Relaxed structures: amorphous SiO2/HfO2 with an oxide layer of 75% Zr and 25% Bi

Each slab has the added oxide between SiO2 below and HfO2 above. Learned potentials melted, quenched and relaxed it. DFT then relaxed only its middle, for up to 12 steps.

A slab (Bi2Hf24O111Si24Zr6), relaxed in r2SCAN:
167
Lattice="10.5 0 0 0 10.5 0 0 0 29" pbc="T T F"
O 3.696 0.195 5.086
O 1.957 2.213 5.123
O 0.95 10.071 5.172
O 6.264 9.827 5.286
Si 2.177 0.62 5.546
O 9.173 5.46 5.549
O 7.103 7.134 5.459
O 8.821 9.131 5.469
O 6.562 4.452 5.554
O 1.336 4.87 5.64
O 0.394 7.495 5.801
Si 5.102 0.3 5.942
O 3.919 3.954 5.898
Si 7.304 8.705 5.914
Si 2.313 3.588 5.99
Si 7.601 5.665 5.996
Si 10.387 9.056 5.957
O 5.554 1.892 6.062
Si 0.138 5.901 6.15
Si 5.445 3.518 6.356
O 2.238 0.575 7.154
O 4.855 10.169 7.426
O 2.057 3.175 7.537
O 6.982 8.707 7.527
O 10.259 9.547 7.499
O 7.612 5.646 7.618
O 0.058 5.784 7.765
O 5.776 3.847 7.946
Si 1.889 1.726 8.222
O 4.657 7.613 8.331
Si 5.565 8.991 8.292
O 0.335 1.472 8.618
O 2.042 7.162 8.587
Si 6.919 4.729 8.75
Si 10.296 10.442 8.828
Si 0.905 6.129 9.086
O 7.869 3.602 9.386
Si 3.423 7.509 9.355
O 2.692 1.218 9.583
O 8.97 0.069 9.749
O 5.961 9.552 9.753
O 0.884 9.759 9.825
O 1.636 4.935 9.928
O 6.316 5.692 9.903
O 3.32 9.007 9.933
O 10.361 6.807 10.139
Si 2.348 10.227 10.317
O 3.704 6.359 10.443
Si 8.256 3.548 10.944
O 9.59 4.43 11.066
Si 2.838 5.113 11.053
Si 8.716 0.514 11.291
O 3.612 3.741 11.339
Si 9.613 6.021 11.332
Si 5.886 10.097 11.287
O 8.393 2.069 11.438
O 5.118 0.991 11.477
Si 6.715 5.814 11.467
O 8.12 6.655 11.519
O 7.46 10.162 11.817
O 2.536 0.003 11.869
O 7.119 4.273 11.879
Zr 3.343 1.872 12.165
O 5.246 8.941 12.204
O 9.955 0.343 12.351
O 2.308 5.685 12.472
O 5.652 6.371 12.511
O 1.353 2.278 12.573
O 10.305 6.22 12.75
Si 5.342 7.794 13.328
Si 0.441 1.255 13.386
Si 1.271 6.338 13.486
O 1.23 7.987 13.632
Bi 9.578 8.594 13.666
O 3.857 1.907 14.117
O 3.929 7.697 14.083
Bi 5.674 3.383 14.154
O 1.15 0.053 14.268
O 6.662 8.023 14.277
O 6.806 1.674 14.488
O 10.133 1.938 14.629
Zr 2.664 9.166 14.839
O 1.257 5.702 14.948
O 9.219 6.954 14.993
O 4.415 9.977 15.449
O 9.275 9.774 15.495
O 6.467 5.163 15.621
Zr 7.284 0.333 15.828
Zr 7.345 6.935 15.899
O 4.837 3.217 16.072
Hf 4.042 1.273 16.236
Hf 0.091 0.836 16.253
O 1.73 8.191 16.316
Zr 0.263 6.704 16.416
O 2.136 0.226 16.587
O 7.055 8.861 16.833
O 8.501 1.212 17.066
O 5.889 0.953 17.182
Hf 5.531 4.584 17.423
O 8.812 6.981 17.388
O 0.57 2.28 17.716
O 0.49 5.204 17.712
O 6.317 6.593 17.778
O 3.349 2.308 17.916
O 3.542 5.026 17.863
O 3.757 7.737 18.063
O 6.973 3.546 18.204
O 10.286 10.254 18.197
Zr 1.937 3.839 18.293
O 0.353 7.817 18.294
Hf 5.565 8.808 18.32
Hf 8.809 8.857 18.275
Hf 2.117 8.995 18.331
O 4.1 10.142 18.558
Hf 7.177 1.671 18.91
O 7.242 9.957 19.068
Hf 0.242 1.292 19.494
Hf 3.593 1.249 19.608
Hf 0.089 6.235 19.594
Hf 3.674 6.317 19.553
O 1.871 0.021 19.672
O 5.393 5.122 19.672
Hf 7.205 6.023 19.678
O 8.957 5.147 19.776
O 1.895 5.193 19.843
O 8.922 2.061 19.91
O 5.433 2.034 19.953
O 1.879 2.561 20.014
O 5.541 7.747 20.02
O 8.802 7.748 19.969
O 2.105 7.767 20.037
O 0.18 1.269 21.682
O 3.676 1.269 21.681
O 7.181 1.269 21.681
O 0.181 6.518 21.68
O 3.684 6.52 21.681
O 7.186 6.519 21.678
O 0.184 3.797 21.879
O 3.685 3.796 21.881
O 7.187 3.798 21.878
O 0.184 9.046 21.876
O 3.684 9.048 21.875
O 7.182 9.047 21.873
Hf 1.933 2.685 22.167
Hf 5.436 2.687 22.166
Hf 8.934 2.684 22.167
Hf 1.934 7.936 22.163
Hf 5.433 7.935 22.161
Hf 8.933 7.935 22.16
Hf 0.182 0.021 23.266
Hf 3.682 0.022 23.266
Hf 7.182 0.019 23.265
Hf 0.184 5.271 23.267
Hf 3.685 5.271 23.268
Hf 7.187 5.274 23.266
O 1.931 1.316 23.64
O 5.431 1.317 23.637
O 8.932 1.318 23.642
O 1.935 6.566 23.636
O 5.436 6.567 23.635
O 8.934 6.57 23.639
O 1.933 4.125 23.695
O 5.437 4.127 23.692
O 8.935 4.128 23.692
O 1.933 9.376 23.688
O 5.434 9.375 23.689
O 8.931 9.376 23.685

A slab (Bi2Hf24O111Si24Zr6), relaxed in r2SCAN:
167
Lattice="10.5 0 0 0 10.5 0 0 0 29" pbc="T T F"
O 8.274 3.358 5.018
O 6.327 1.685 5.099
O 5.627 4.313 5.333
O 10.084 5.055 5.427
O 4.597 10.316 5.459
O 1.891 0.118 5.558
Si 6.782 3.162 5.59
O 0.167 2.249 5.732
Si 9.652 3.538 5.874
O 1.067 7.062 5.88
O 9.02 7.674 5.899
O 9.786 10.264 5.859
Si 5.993 0.391 6.027
O 7.184 9.766 5.961
O 3.271 8.268 6.099
O 3.303 5.57 6.174
Si 10.114 6.482 6.237
Si 3.222 9.884 6.179
Si 0.534 0.724 6.261
Si 8.67 9.215 6.39
Si 4.653 4.762 6.599
Si 2.508 6.942 6.591
O 6.888 3.154 7.218
O 4.352 3.371 7.435
O 9.363 3.619 7.457
O 5.704 0.952 7.551
O 5.41 5.811 7.565
O 3.261 10.345 7.731
O 9.987 6.098 7.829
O 0.81 0.624 7.891
Si 5.638 2.513 8.024
O 8.748 9.251 8.011
O 2.224 7.022 8.184
Si 9.175 4.836 8.496
O 6.569 7.898 8.509
Si 2.168 0.381 8.781
O 7.698 5.417 8.76
Si 6.348 6.304 8.765
Si 7.796 8.731 9.206
O 2.553 1.92 9.323
O 5.842 2.565 9.578
O 2.449 4.824 9.716
Si 2.082 6.442 9.704
O 9.79 4.248 9.855
O 2.061 9.831 9.973
O 7.189 9.968 10.103
O 8.607 7.703 10.17
Si 2.55 3.257 10.296
O 5.745 6.111 10.272
O 3.18 7.393 10.447
O 4.559 9.747 10.36
O 0.65 6.799 10.451
Si 3.19 8.97 10.774
Si 5.484 2.744 11.131
Si 9.956 7.729 11.111
O 10.355 9.3 11.086
Si 5.921 10.171 11.102
O 3.905 3.103 11.197
Si 10.163 3.424 11.197
O 9.47 1.966 11.347
O 1.266 3.107 11.253
O 6.424 3.953 11.64
O 5.83 1.226 11.749
Si 5.967 5.542 11.787
Zr 10.071 0.299 12.269
O 2.879 9.075 12.336
O 9.806 4.368 12.432
O 6.026 9.246 12.404
O 7.118 6.342 12.645
O 9.494 7.379 12.639
O 4.65 5.553 12.698
O 8.648 9.997 13.302
O 1.124 0.188 13.493
Zr 7.455 8.453 13.554
Zr 8.823 5.45 13.708
Si 2.509 9.885 13.672
O 3.716 0.369 14.028
O 5.361 2.929 13.999
Zr 5.525 1.03 14.299
Hf 4.585 4.724 14.514
O 8.035 4.066 14.778
O 2.279 8.727 14.809
O 2.982 6.097 14.88
O 10.427 5.898 14.991
O 6.596 9.691 14.987
O 8.081 7.189 15.123
Bi 10.195 7.971 15.443
O 3.118 3.633 15.483
O 5.759 5.67 15.723
Si 2.849 7.481 15.698
O 0.138 3.314 15.953
Zr 1.484 4.74 16.019
O 7.952 1.379 16.081
O 5.288 1.184 16.267
Hf 8.736 3.153 16.399
O 4.076 7.938 16.591
O 1.562 7.046 16.658
Hf 6.866 10.387 16.887
Hf 6.974 6.472 17.046
Bi 3.662 2.381 17.328
O 8.249 4.972 17.378
O 7.253 8.423 17.404
O 9.834 8.163 17.513
O 2.044 4.216 17.884
O 5.147 3.61 18.047
O 5.277 9.881 18.217
O 2.231 9.316 18.303
O 8.373 0.023 18.446
O 8.891 2.896 18.512
O 5.393 6.49 18.579
Hf 0.934 7.765 18.649
Hf 4.125 8.148 18.582
O 0.112 5.97 19.059
O 7.948 6.626 19.208
Zr 8.418 8.541 19.213
O 2.66 6.754 19.282
Hf 8.875 4.825 19.441
O 3.602 1.302 19.572
Hf 5.304 4.759 19.634
O 0.357 1.046 19.715
Hf 1.733 4.888 19.746
Hf 8.873 1.406 19.781
Hf 2.039 0.123 19.851
Hf 5.405 0.309 19.983
O 6.879 1.518 20.122
O 10.458 8.756 20.122
O 0.049 3.84 20.334
O 3.544 4.072 20.297
O 7.085 4.162 20.252
O 3.724 9.211 20.334
O 6.863 9.153 20.315
O 1.799 5.122 21.922
O 5.3 5.126 21.923
O 8.791 5.127 21.924
O 1.798 10.371 21.917
O 5.299 10.375 21.919
O 8.79 10.375 21.919
O 1.802 2.596 22.113
O 5.303 2.598 22.119
O 8.801 2.599 22.116
O 1.801 7.845 22.115
O 5.301 7.847 22.119
O 8.8 7.848 22.117
Hf 0.052 3.711 22.405
Hf 3.552 3.711 22.404
Hf 7.051 3.716 22.407
Hf 0.052 8.959 22.401
Hf 3.553 8.96 22.402
Hf 7.051 8.965 22.404
Hf 1.802 1.124 23.5
Hf 5.302 1.125 23.504
Hf 8.8 1.126 23.503
Hf 1.801 6.374 23.505
Hf 5.302 6.375 23.508
Hf 8.8 6.377 23.508
O 0.053 2.271 23.929
O 3.551 2.271 23.93
O 7.052 2.273 23.931
O 0.05 5.081 23.876
O 3.551 5.08 23.878
O 7.049 5.082 23.886
O 0.052 7.522 23.93
O 3.551 7.522 23.932
O 7.052 7.524 23.933
O 0.049 10.33 23.87
O 3.55 10.329 23.873
O 7.049 10.331 23.88

A slab (Bi2Hf24O111Si24Zr6), relaxed in r2SCAN:
167
Lattice="10.5 0 0 0 10.5 0 0 0 30" pbc="T T F"
O 10.432 10.447 5.345
O 2.629 0.649 5.445
O 0.204 5.222 5.443
O 7.85 9.579 5.468
O 0.784 2.546 5.623
O 2.8 4.302 5.562
O 8.093 5.905 5.634
O 5.471 4.987 5.674
O 6.049 7.687 5.827
O 9.876 7.841 5.796
O 5.212 10.276 5.842
Si 1.084 0.961 5.926
Si 1.238 4.073 6.024
Si 9.383 9.387 6.038
Si 6.55 6.152 6.141
Si 9.622 6.257 6.143
O 4.524 2.376 6.158
Si 6.425 9.243 6.226
Si 4.026 0.804 6.314
Si 4.257 4.004 6.257
O 1.032 0.646 7.514
O 1.184 4.244 7.636
O 9.28 9.691 7.643
O 6.723 6.075 7.735
O 3.598 0.367 7.847
O 4.113 4.438 7.815
O 9.85 6.064 7.762
O 6.734 9.429 7.828
Si 2.177 0.593 8.636
Si 8.024 10.09 8.591
O 7.815 1.216 8.682
Si 0.467 5.274 8.656
O 5.628 2.714 8.961
Si 4.63 3.949 9.275
O 9.991 4.16 9.346
Si 6.487 6.28 9.345
O 1.948 1.979 9.416
Si 6.972 2.125 9.733
O 1.187 6.165 9.767
O 2.03 9.931 9.762
O 5.447 5.174 9.904
O 7.935 5.9 9.965
O 5.981 7.654 10.051
O 8.254 9.454 10.058
Si 8.835 4.609 10.334
O 3.54 3.569 10.43
O 7.836 3.338 10.456
Si 2.255 2.657 10.829
O 6.601 1.091 10.872
O 10.153 7.916 10.99
Si 0.398 6.53 11.167
O 10.364 10.458 11.217
Si 9.243 9.251 11.344
Si 1.441 10.146 11.256
O 4.884 9.732 11.424
O 9.779 5.353 11.524
Si 5.249 8.133 11.464
O 1.15 3.49 11.587
O 3.931 7.153 11.569
O 2.169 1.144 11.8
Si 5.616 0.589 12.045
O 4.701 1.91 12.33
O 1.481 6.462 12.361
O 1.886 9.194 12.427
Si 3.109 6.519 12.805
O 6.121 7.853 12.799
O 8.598 9.109 12.778
Bi 7.551 5.776 13.094
O 3.275 4.965 13.224
O 6.449 0.231 13.348
Si 2.303 1.117 13.523
Bi 0.982 4.226 13.58
O 5.996 4.66 13.733
O 2.5 2.669 13.824
Zr 4.617 3.342 13.755
O 8.885 4.093 13.822
O 3.49 0.182 14.056
O 3.271 7.407 14.133
O 1.002 0.504 14.289
Zr 7.064 9.095 14.303
Zr 2.098 8.938 14.5
O 7.756 7.039 14.753
O 0.489 7.961 14.955
O 5.014 2.337 15.356
O 10.463 2.822 15.442
Si 9.13 3.811 15.429
O 5.661 9.649 15.701
O 9.632 5.318 15.887
Zr 9.427 7.314 15.899
Zr 4.39 0.592 15.997
O 8.38 9.194 15.991
Hf 0.765 1.129 16.305
O 7.981 3.09 16.262
O 2.436 9.877 16.341
O 2.416 2.172 16.476
O 9.646 0.653 17.553
O 9.31 7.498 17.917
O 4.141 0.791 18.023
Hf 8.024 9.662 17.965
O 6.91 0.826 18.109
O 3.909 7.809 18.101
O 3.888 4.4 18.177
O 1.429 7.802 18.198
O 1.504 0.796 18.326
Hf 7.817 2.827 18.26
O 1.393 4.381 18.274
O 9.088 4.476 18.341
O 6.608 4.575 18.27
O 6.834 7.909 18.293
Zr 2.702 2.711 18.449
Hf 2.701 9.483 18.481
Hf 2.753 6.099 18.595
Hf 7.897 6.108 18.754
O 9.341 2.417 19.642
O 9.332 9.542 19.575
Hf 10.489 0.773 19.65
Hf 5.427 0.896 19.719
Hf 0.006 4.289 19.735
Hf 0.035 7.812 19.668
Hf 5.295 7.922 19.662
Hf 5.243 4.298 19.784
O 6.553 2.63 19.883
O 4.13 9.635 19.896
O 4.067 2.537 19.981
O 4.148 6.153 19.99
O 1.393 6.111 20.14
O 1.345 2.572 20.155
O 9.361 6.177 20.164
O 1.363 9.515 20.16
O 6.642 9.719 20.18
O 6.682 6.169 20.33
O 5.416 7.925 21.721
O 0.154 0.747 21.822
O 0.248 4.339 21.826
O 5.438 4.477 21.839
O 0.198 7.84 21.86
O 2.717 7.863 21.927
O 5.529 0.897 21.984
O 2.795 4.401 21.986
O 2.735 0.745 22.072
Hf 1.895 2.609 22.214
Hf 1.688 6.063 22.232
Hf 6.721 9.558 22.22
O 7.99 4.101 22.276
Hf 1.606 9.559 22.297
Hf 6.931 5.928 22.403
O 7.966 7.953 22.447
O 8.04 0.469 22.872
Hf 4.205 7.836 23.341
Hf 6.842 2.406 23.362
Hf 9.569 4.287 23.46
Hf 4.324 4.537 23.495
Hf 9.627 7.628 23.498
Hf 4.257 0.65 23.594
Hf 9.802 0.95 23.593
O 0.565 2.613 23.739
O 3.481 2.614 23.664
O 0.374 6.039 23.802
O 3.061 6.154 23.831
O 5.553 6.366 23.777
O 5.5 9.373 23.79
O 8.434 5.979 23.921
O 2.95 9.496 23.903
O 10.473 9.524 23.946
O 8.652 2.559 24.302
O 6.013 3.892 24.281
O 5.782 1.34 24.602

A slab (Bi2Hf24O111Si24Zr6), relaxed in r2SCAN:
167
Lattice="10.5 0 0 0 10.5 0 0 0 29" pbc="T T F"
O 8.019 7.15 5.065
O 6.321 9.27 5.171
O 5.318 6.712 5.317
O 8.17 0.663 5.521
O 4.869 4.063 5.458
Si 6.573 7.713 5.643
O 5.598 1.404 5.693
O 0.346 6.641 5.713
O 3.066 2.214 5.871
Si 6.651 0.181 5.957
O 2.818 5.676 5.964
O 0.367 1.914 6.109
Si 4.449 5.534 6.058
Si 9.285 6.987 6.104
Si 4.62 2.615 6.19
O 8.524 3.012 6.29
Si 9.27 1.555 6.386
O 1.88 10.378 6.436
Si 1.857 1.486 6.668
Si 1.638 6.504 6.714
O 9.398 8.479 6.756
O 8.886 5.684 6.986
O 2.342 7.92 7.034
O 6.735 7.722 7.263
Si 8.494 4.187 7.402
O 6.513 10.289 7.556
O 9.37 0.597 7.709
O 4.791 5.529 7.653
Si 1.972 9.331 7.669
O 4.869 2.918 7.792
Si 9.541 9.507 8.012
O 7.057 4.287 8.103
O 1.124 5.967 8.181
O 2.27 1.735 8.256
O 9.59 3.572 8.431
Si 5.484 4.293 8.447
Si 6.81 8.898 8.373
O 0.569 9.319 8.505
O 3.149 9.835 8.661
O 8.315 9.051 9.002
Si 2.976 0.759 9.432
O 5.682 8.526 9.406
Si 0.788 6.122 9.775
Si 9.724 3.577 10.04
O 5.326 4.522 10.034
O 4.415 1.006 10.198
O 0.349 2.514 10.4
O 10.172 5.092 10.371
O 2.218 5.558 10.364
O 0.423 7.532 10.425
O 1.988 0.592 10.694
O 8.417 3.24 10.926
O 3.73 7.718 10.948
Si 5.287 8.141 10.886
Si 0.691 1.278 11.369
O 6.115 6.777 11.361
O 10.04 0.184 11.543
Si 5.613 5.197 11.48
Si 2.952 6.401 11.478
Si 5.184 0.673 11.615
O 6.556 1.549 11.61
O 5.546 9.515 11.738
Si 7.444 2.798 12.149
O 4.113 5.391 12.161
Bi 10.331 8.669 12.243
O 6.514 4.182 12.359
O 8.284 8.341 12.364
O 1.121 1.996 12.777
O 2.088 6.752 12.786
O 4.394 1.086 12.959
O 8.209 2.403 13.531
Hf 6.993 8.328 13.821
Bi 0.098 5.052 13.918
O 5.429 6.819 14.151
Hf 3.452 6.2 14.252
Si 1.053 1.746 14.372
O 5.634 9.644 14.441
O 2.038 4.688 14.537
O 10.315 7.262 14.528
O 0.092 0.479 14.691
Zr 4.714 0.746 14.926
O 2.559 1.847 14.977
O 8.181 9.558 14.99
O 0.114 2.928 15.109
O 7.764 6.831 15.067
Zr 8.86 1.414 15.247
O 4.326 4.83 15.496
O 3.081 7.445 15.632
O 6.782 1.147 15.716
Si 9.268 6.956 15.734
O 9.724 5.355 15.892
Hf 5.98 6.016 15.988
Zr 2.846 3.583 16.188
O 6.822 4.299 16.249
O 3.816 10.004 16.371
O 4.533 2.257 16.617
O 5.971 8.066 16.733
Zr 7.252 9.664 16.769
O 8.713 2.654 17.003
O 9.029 7.732 17.144
Zr 6.566 2.69 17.304
O 1.644 4.864 17.261
Hf 3.903 8.068 17.283
O 8.843 0.222 17.419
Zr 10.059 4.106 17.518
O 2.174 2.223 17.696
O 4.82 6.158 17.748
O 5.833 0.448 17.994
Hf 3.602 0.709 17.977
O 2.164 7.519 18.313
O 8.944 5.387 18.367
O 1.861 10.276 18.447
O 6.057 3.598 18.948
O 4.163 9.248 19.042
O 7.554 9.001 19.054
Hf 1.956 5.624 19.229
Hf 8.871 7.175 19.196
O 0.572 4.003 19.347
Hf 9.111 0.211 19.406
O 3.293 4.088 19.462
Hf 5.298 5.299 19.546
Hf 1.92 2.567 19.644
O 10.139 8.996 19.554
Hf 1.625 8.877 19.679
Hf 5.941 9.947 19.713
O 7.298 0.984 20.043
O 3.622 1.337 19.974
O 0.158 1.359 20.009
O 7.035 6.476 19.969
O 0.296 6.671 20.014
O 3.66 6.51 20.123
O 1.923 5.153 21.665
O 5.418 5.155 21.668
O 8.928 5.157 21.667
O 1.918 10.404 21.66
O 5.428 10.405 21.661
O 8.923 10.407 21.66
O 1.927 2.433 21.848
O 5.421 2.433 21.853
O 8.924 2.432 21.853
O 1.924 7.679 21.858
O 5.423 7.681 21.855
O 8.921 7.681 21.856
Hf 0.175 1.313 22.14
Hf 3.673 1.315 22.139
Hf 7.173 1.316 22.141
Hf 7.172 6.565 22.147
Hf 0.172 6.563 22.15
Hf 3.673 6.562 22.15
Hf 1.925 3.897 23.246
Hf 5.422 3.898 23.248
Hf 8.926 3.898 23.246
Hf 1.923 9.148 23.244
Hf 5.424 9.15 23.244
Hf 8.923 9.152 23.245
O 0.177 5.191 23.624
O 3.669 5.189 23.624
O 7.173 5.191 23.618
O 0.172 10.443 23.615
O 3.671 10.439 23.607
O 7.175 10.444 23.616
O 0.177 2.748 23.667
O 3.673 2.745 23.673
O 7.173 2.751 23.669
O 0.171 8.001 23.673
O 3.675 7.999 23.676
O 7.171 8.002 23.673

A slab (Bi2Hf24O111Si24Zr6), relaxed in r2SCAN:
167
Lattice="10.5 0 0 0 10.5 0 0 0 30" pbc="T T F"
O 5.676 0.878 5.453
O 5.989 3.707 5.585
O 4.788 8.552 5.669
O 7.83 5.786 5.86
O 5.156 6.067 6.215
Si 5.959 2.256 6.335
O -0.001 6.681 6.308
O 2.629 6.923 6.347
Si 5.198 10.013 6.272
Si 6.423 5.077 6.361
Si 4.192 7.309 6.575
O 2.158 2.069 6.729
O 1.403 4.589 6.724
Si 8.938 6.659 6.715
O 8.448 8.192 6.708
O 8.978 0.225 6.943
O 3.774 10.405 6.941
O 7.445 2.252 6.958
Si 1.363 6.176 7.047
O 10.113 2.678 7.251
O 6.44 9.789 7.293
O 4.737 2.256 7.435
Si 1.163 3.161 7.411
Si 3.377 1.341 7.525
Si 8.029 9.513 7.501
Si 8.837 1.728 7.555
O 6.666 4.734 7.955
O 8.926 6.031 8.226
O 4.245 7.67 8.172
O 1.363 6.406 8.675
O 6.693 7.176 8.796
Si 7.486 5.762 8.909
O 2.813 1.052 9.022
O 1.645 3.34 8.966
O 8.263 9.516 9.111
O 8.643 1.626 9.163
Si 5.213 7.354 9.413
Si 2.452 2.361 9.94
O 4.699 5.902 10.007
Si 8.336 0.317 10.09
Si 1.627 6.781 10.197
O 3.707 3.294 10.381
O 7.774 5.225 10.419
O 2.64 8.037 10.642
O 5.4 8.489 10.551
Si 3.748 4.865 10.842
O 6.887 0.221 10.871
O 2.226 5.429 10.862
O 9.634 0.303 11.072
O 1.486 1.871 11.114
O 0.401 7.489 11.059
Si 6.429 9.269 11.516
Si 0.465 0.852 11.824
Si 1.566 8.435 11.856
Si 8.162 4.917 11.989
O 7.817 8.612 11.99
O 1.327 10.008 12.108
O 8.455 3.31 12.167
O 4.284 4.784 12.334
O 9.43 5.689 12.624
O 6.841 5.345 12.853
O 5.683 9.334 13.033
O 10.45 1.678 13.125
O 1.785 7.66 13.234
O 8.016 0.986 13.413
Si 8.929 2.307 13.369
Si 5.331 5.302 13.412
O 4.849 6.815 13.835
Zr 8.299 9.522 13.76
Zr 0.111 6.699 13.897
O 9.915 8.592 14.113
Si 5.477 8.23 14.244
O 5.203 4.256 14.623
O 7.068 7.792 14.638
O 8.96 3.17 14.748
O 1.294 5.667 15.118
O 4.844 8.993 15.514
O 9.084 6.195 15.553
O 8.245 10.198 15.773
Si 7.623 6.838 15.922
Bi 2.703 1.125 16.221
O 4.893 1.579 16.303
O 6.904 5.419 16.32
Zr 8.736 4.167 16.404
O 3.11 3.223 16.481
Zr 5.277 3.807 16.497
Zr 1.978 4.907 16.746
Bi 6.059 10.285 16.81
O 7.162 2.939 16.989
O 0.523 1.192 17.058
O 0.184 3.885 17.052
O 3.919 5.692 17.103
O 7.473 7.883 17.115
O 0.292 8.542 17.139
Zr 9.694 10.134 17.108
O 2.849 0.752 18.32
O 1.728 6.104 18.449
O 8.925 1.177 18.564
Hf 3.861 7.16 18.563
Hf 0.169 2.498 18.689
O 5.425 8.919 18.67
O 5.395 3.679 18.756
O 8.916 3.736 18.759
O 9.111 6.487 18.804
O 5.619 1.136 18.879
O 2.088 3.406 18.902
O 5.743 6.41 18.858
O 2.305 8.547 18.903
O 9.039 9.118 18.883
Hf 0.352 7.662 18.98
Hf 7.267 2.386 19.1
Hf 7.366 7.586 19.145
Hf 3.862 2.279 19.254
O 0.518 0.869 20.023
O 3.692 6.077 20.23
Hf 2.24 10.064 20.238
Hf 1.968 4.916 20.324
Hf 5.58 5.034 20.348
Hf 9.12 5.085 20.344
Hf 5.554 10.155 20.361
Hf 9.18 10.426 20.383
O 7.412 0.913 20.575
O 7.375 6.124 20.65
O 0.378 6.157 20.594
O 3.793 0.914 20.682
O 0.224 3.591 20.679
O 7.219 3.611 20.735
O 0.375 8.907 20.719
O 3.84 3.635 20.828
O 3.917 8.897 20.844
O 7.251 8.867 20.759
O 2.08 4.763 22.441
O 5.577 4.766 22.44
O 9.071 4.767 22.441
O 2.079 10.013 22.442
O 5.578 10.017 22.442
O 9.071 10.018 22.443
O 2.083 2.237 22.633
O 5.583 2.24 22.638
O 9.083 2.241 22.639
O 2.084 7.488 22.634
O 5.584 7.49 22.639
O 9.082 7.492 22.639
Hf 0.333 3.354 22.925
Hf 3.833 3.355 22.925
Hf 7.332 3.357 22.928
Hf 0.334 8.604 22.926
Hf 3.834 8.604 22.927
Hf 7.332 8.607 22.93
Hf 2.083 0.768 24.025
Hf 5.583 0.769 24.028
Hf 9.082 0.771 24.027
Hf 2.083 6.017 24.023
Hf 5.583 6.017 24.027
Hf 9.082 6.02 24.026
O 0.33 4.725 24.393
O 3.833 4.723 24.397
O 7.328 4.727 24.4
O 0.33 9.975 24.395
O 3.833 9.974 24.398
O 7.328 9.978 24.402
O 0.335 1.916 24.451
O 3.831 1.916 24.452
O 7.334 1.919 24.454
O 0.335 7.165 24.451
O 3.832 7.165 24.452
O 7.334 7.168 24.454
